Relaxed surfaces of TaTi2N3O2 (Cmcm)

Miller indices refer to the conventional cell with roughly a = 3.8 Å, b = 9.9 Å, c = 10.0 Å. A slab's termination, or an adsorbate's site, needn't be the most stable one. Unless it was free, the lattice is the bulk crystal's, which may come from another functional.

A (100) slab (36 N, 24 O, 12 Ta and 24 Ti atoms), relaxed in r2SCAN:
96
Lattice="9.7495 0 0 0 9.9771 0 0 0 24.6249" pbc="T T F"
O 0.388 1.164 7.301
O 0.388 3.824 7.301
O 9.361 6.153 7.301
O 9.361 8.813 7.301
N 2.918 0.776 7.437
N 2.918 4.213 7.437
N 6.831 5.764 7.437
N 6.831 9.202 7.437
N 7.55 2.494 7.473
N 2.199 7.483 7.473
Ti 8.297 0.637 7.573
Ta 1.898 2.494 7.6
Ti 8.297 4.351 7.573
Ti 1.452 5.626 7.573
Ta 7.851 7.483 7.6
Ti 1.452 9.34 7.573
Ti 3.452 0.609 9.279
O 5.319 1.171 9.331
Ta 6.83 2.494 9.316
O 5.319 3.817 9.331
Ti 3.452 4.38 9.279
Ti 6.298 5.597 9.279
O 4.43 6.16 9.331
Ta 2.919 7.483 9.316
O 4.43 8.806 9.331
Ti 6.298 9.369 9.279
N 7.911 0.686 9.383
N 2.411 2.494 9.421
N 7.911 4.303 9.383
N 1.838 5.674 9.383
N 7.338 7.483 9.421
N 1.838 9.292 9.383
N 3.002 0.729 11.338
N 7.422 2.494 11.304
N 3.002 4.259 11.338
N 6.748 5.718 11.338
N 2.327 7.483 11.304
N 6.748 9.248 11.338
Ti 8.32 0.589 11.393
O 0.42 1.174 11.379
Ta 1.927 2.494 11.416
O 0.42 3.814 11.379
Ti 8.32 4.399 11.393
Ti 1.43 5.578 11.393
O 9.33 6.163 11.379
Ta 7.823 7.483 11.416
O 9.33 8.803 11.379
Ti 1.43 9.388 11.393
Ti 3.445 0.589 13.232
O 5.294 1.174 13.245
Ta 6.801 2.494 13.209
O 5.294 3.814 13.245
Ti 3.445 4.399 13.232
Ti 6.304 5.578 13.232
O 4.455 6.163 13.245
Ta 2.948 7.483 13.209
O 4.455 8.803 13.245
Ti 6.304 9.388 13.232
N 7.877 0.729 13.286
N 2.547 2.494 13.321
N 7.877 4.259 13.286
N 1.873 5.718 13.286
N 7.202 7.483 13.321
N 1.873 9.248 13.286
N 3.036 0.686 15.242
N 7.286 2.494 15.204
N 3.036 4.303 15.242
N 6.713 5.674 15.242
N 2.464 7.483 15.204
N 6.713 9.292 15.242
Ti 8.327 0.609 15.346
O 0.444 1.171 15.294
Ta 1.955 2.494 15.309
O 0.444 3.817 15.294
Ti 8.327 4.38 15.346
Ti 1.423 5.597 15.346
O 9.305 6.16 15.294
Ta 7.794 7.483 15.309
O 9.305 8.806 15.294
Ti 1.423 9.369 15.346
Ta 6.773 2.494 17.025
Ta 2.976 7.483 17.025
Ti 3.422 0.637 17.052
Ti 3.422 4.351 17.052
Ti 6.327 5.626 17.052
Ti 6.327 9.34 17.052
N 7.793 0.776 17.188
N 2.675 2.494 17.152
N 7.793 4.213 17.188
N 1.957 5.764 17.188
N 7.074 7.483 17.152
N 1.957 9.202 17.188
O 5.263 1.164 17.324
O 5.263 3.824 17.324
O 4.487 6.153 17.324
O 4.487 8.813 17.324
